Relaxed crystal structures

Ba3Ir4Sn4 (I-43m), relaxed in r2SCAN:
{"group": "I-43m", "cell": {"a": 8.247}, "sites": [["Ba", "6b", 0, 0.5, 0.5], ["Ir", "8c", 0.1222, 0.1222, 0.1222], ["Sn", "8c", 0.3069, 0.3069, 0.3069]]}

Ba3Ir4Pb4 (I-43m), relaxed in r2SCAN:
{"group": "I-43m", "cell": {"a": 8.397}, "sites": [["Ba", "6b", 0, 0.5, 0.5], ["Ir", "8c", 0.1166, 0.1166, 0.1166], ["Pb", "8c", 0.3019, 0.3019, 0.3019]]}

Ba3Ir4Cd4 (I-43m), relaxed in r2SCAN:
{"group": "I-43m", "cell": {"a": 8.286}, "sites": [["Ba", "6b", 0, 0.5, 0.5], ["Ir", "8c", 0.1122, 0.1122, 0.1122], ["Cd", "8c", 0.2978, 0.2978, 0.2978]]}

Ba3Mg4Ir4 (I-43m), relaxed in r2SCAN:
{"group": "I-43m", "cell": {"a": 8.182}, "sites": [["Ba", "6b", 0, 0.5, 0.5], ["Ir", "8c", 0.1159, 0.1159, 0.1159], ["Mg", "8c", 0.3032, 0.3032, 0.3032]]}

Ba7Ir4 (I-43m), relaxed in r2SCAN:
{"group": "I-43m", "cell": {"a": 9.165}, "sites": [["Ba", "6b", 0, 0.5, 0.5], ["Ir", "8c", 0.1071, 0.1071, 0.1071], ["Ba", "8c", 0.3014, 0.3014, 0.3014]]}

Ba3Ir4Tl4 (I-43m), relaxed in r2SCAN:
{"group": "I-43m", "cell": {"a": 8.385}, "sites": [["Ba", "6b", 0, 0.5, 0.5], ["Ir", "8c", 0.1122, 0.1122, 0.1122], ["Tl", "8c", 0.2958, 0.2958, 0.2958]]}

Ba3Ir4Hg4 (I-43m), relaxed in r2SCAN:
{"group": "I-43m", "cell": {"a": 8.3}, "sites": [["Ba", "6b", 0, 0.5, 0.5], ["Ir", "8c", 0.1112, 0.1112, 0.1112], ["Hg", "8c", 0.2953, 0.2953, 0.2953]]}
